Relaxed crystal structures

Tl2SiP2 (Ibam), relaxed in r2SCAN:
{"group": "Ibam", "cell": {"a": 6.917, "b": 12.367, "c": 5.998}, "sites": [["Tl", "8j", 0.132, 0.3523, 0], ["Si", "4a", 0, 0, 0.25], ["P", "8j", 0.1723, 0.0978, 0]]}

Cd2P3I (C2/c), relaxed in r2SCAN:
{"group": "C2/c", "cell": {"a": 8.32, "b": 9.355, "c": 7.582, "beta": 99.49}, "sites": [["Cd", "8f", 0.7486, 0.1422, 0.7211], ["P", "4e", 0, 0.195, 0.25], ["P", "8f", 0.8895, 0.0455, 0.039], ["I", "4e", 0, 0.6211, 0.25]]}

Si2P2Se (Cc), relaxed in r2SCAN:
{"group": "Cc", "cell": {"a": 6.334, "b": 11.171, "c": 6.257, "beta": 108.56}, "sites": [["Si", "4a", 0.0024, 0.4162, 0.0002], ["Si", "4a", 0, 0.7418, 0], ["P", "4a", 0.3601, 0.0793, 0.12], ["P", "4a", 0.3812, 0.7457, 0.118], ["Se", "4a", 0.3834, 0.411, 0.1367]]}

CdAs2P2 (P21/c), relaxed in r2SCAN:
{"group": "P2_1/c", "cell": {"a": 5.423, "b": 5.371, "c": 7.912, "beta": 99.12}, "sites": [["Cd", "2a", 0, 0, 0], ["As", "4e", 0.2522, 0.7108, 0.2514], ["P", "4e", 0.3984, 0.3967, 0.0926]]}

HgCdP8 (P-1), relaxed in r2SCAN:
{"group": "P-1", "cell": {"a": 5.369, "b": 5.22, "c": 7.738, "alpha": 90.85, "beta": 103.08, "gamma": 91.02}, "sites": [["Cd", "1a", 0, 0, 0], ["Hg", "1g", 0, 0.5, 0.5], ["P", "2i", 0.2673, 0.7142, 0.2424], ["P", "2i", 0.263, 0.7827, 0.7442], ["P", "2i", 0.4011, 0.405, 0.0975], ["P", "2i", 0.397, 0.0924, 0.5966]]}

Si2P2Se (Imm2), relaxed in r2SCANh:
{"group": "Imm2", "cell": {"a": 3.593, "b": 10.998, "c": 5.359}, "sites": [["Si", "4d", 0, 0.3294, 0], ["P", "4d", 0, 0.8367, 0.7551], ["Se", "2b", 0, 0.5, 0.7562]]}

CdSnP8 (P1), relaxed in r2SCAN:
{"group": "P1", "cell": {"a": 5.591, "b": 5.199, "c": 7.688, "alpha": 90.83, "beta": 97.67, "gamma": 85.69}, "sites": [["Cd", "1a", 0, 0, 0], ["Sn", "1a", 0.0448, 0.5514, 0.5042], ["P", "1a", 0.3104, 0.7733, 0.2552], ["P", "1a", 0.775, 0.3173, 0.7529], ["P", "1a", 0.3247, 0.8496, 0.7648], ["P", "1a", 0.7589, 0.2473, 0.2464], ["P", "1a", 0.4404, 0.454, 0.0998], ["P", "1a", 0.6448, 0.6421, 0.907], ["P", "1a", 0.4491, 0.155, 0.6152], ["P", "1a", 0.6269, 0.9492, 0.3974]]}

CaCdP8 (P1), relaxed in r2SCAN:
{"group": "P1", "cell": {"a": 5.497, "b": 5.252, "c": 7.725, "alpha": 90.4, "beta": 98.75, "gamma": 87.15}, "sites": [["Cd", "1a", 0.982, 0.98, 0.998], ["Ca", "1a", 0.0071, 0.5083, 0.5001], ["P", "1a", 0.2747, 0.7278, 0.2497], ["P", "1a", 0.7422, 0.2834, 0.7511], ["P", "1a", 0.2901, 0.8085, 0.7604], ["P", "1a", 0.7246, 0.2077, 0.2402], ["P", "1a", 0.4025, 0.4136, 0.0951], ["P", "1a", 0.6118, 0.6017, 0.9032], ["P", "1a", 0.4158, 0.1078, 0.6088], ["P", "1a", 0.596, 0.911, 0.3926]]}
